Relaxed surfaces of TiNb2S6 (P63/mcm)

Miller indices refer to the conventional cell with roughly a = 5.8 Å, c = 12.0 Å. A slab's termination, or an adsorbate's site, needn't be the most stable one. Unless it was free, the lattice is the bulk crystal's, which may come from another functional.

A (0001) slab (4 Nb, 12 S and 2 Ti atoms), relaxed in RPBE:
18
Lattice="5.7945 0 0 -2.8973 5.0182 0 0 0 23.8902" pbc="T T F"
S 1.924 0 6.359
S -0.962 1.666 6.359
S 1.935 3.352 6.359
Ti 0 0 7.918
Nb 2.897 1.673 7.918
Nb 0 3.345 7.918
S 1.924 0 9.477
S -0.962 1.666 9.477
S 1.935 3.352 9.477
S 3.87 0 14.414
S 0.962 1.666 14.414
S -1.935 3.352 14.414
Ti 0 0 15.972
Nb 2.897 1.673 15.972
Nb 0 3.345 15.972
S 3.871 0 17.531
S 0.962 1.666 17.531
S -1.935 3.352 17.531

A (0001) slab with H added as an adsorbate (1 H, 12 Nb, 36 S and 6 Ti atoms, net moment 5.6 μB), relaxed in RPBE with the first 27 atoms held:
55
Lattice="0 10.0364 0 -8.6918 5.0182 0 0 0 23.8902" pbc="T T F"
S -0.962 1.666 5.109
S -3.859 3.352 5.109
S -6.768 5.018 5.109
S -0.973 5.018 5.109
S -3.859 6.684 5.109
S -6.756 8.37 5.109
S -0.962 8.37 5.109
S -3.871 10.036 5.109
S -6.756 11.703 5.109
Ti 0 0 6.668
Nb -2.897 1.673 6.668
Nb -5.795 3.345 6.668
Nb 0 3.345 6.668
Ti -2.897 5.018 6.668
Nb -5.795 6.691 6.668
Nb 0 6.691 6.668
Nb -2.897 8.364 6.668
Ti -5.795 10.036 6.668
S -0.962 1.666 8.227
S -3.859 3.352 8.227
S -6.768 5.018 8.227
S -0.973 5.018 8.227
S -3.859 6.685 8.227
S -6.757 8.37 8.227
S -0.962 8.37 8.227
S -3.87 10.036 8.227
S -6.757 11.703 8.227
S -1.946 3.333 13.149
S -7.788 6.681 13.141
S -1.946 6.703 13.149
S -7.736 10.036 13.13
S -1.963 10.036 13.133
S -7.788 13.392 13.141
S -4.845 8.382 13.151
S -4.845 11.691 13.151
S -4.846 5.018 13.359
Ti -2.762 5.018 14.707
Nb -5.918 6.824 14.71
Nb -8.687 8.413 14.716
Nb -2.907 8.371 14.704
Ti -5.868 10.036 14.714
Ti -0.035 10.036 14.702
Nb -8.687 11.66 14.716
Nb -2.907 11.702 14.704
Nb -5.918 13.248 14.71
S -4.864 5.018 16.151
S -1.953 3.333 16.278
S -7.786 6.684 16.29
S -1.953 6.703 16.278
S -4.847 8.383 16.277
S -7.738 10.036 16.307
S -1.96 10.036 16.275
S -4.847 11.69 16.277
S -7.786 13.389 16.29
H -4.942 5.018 17.515
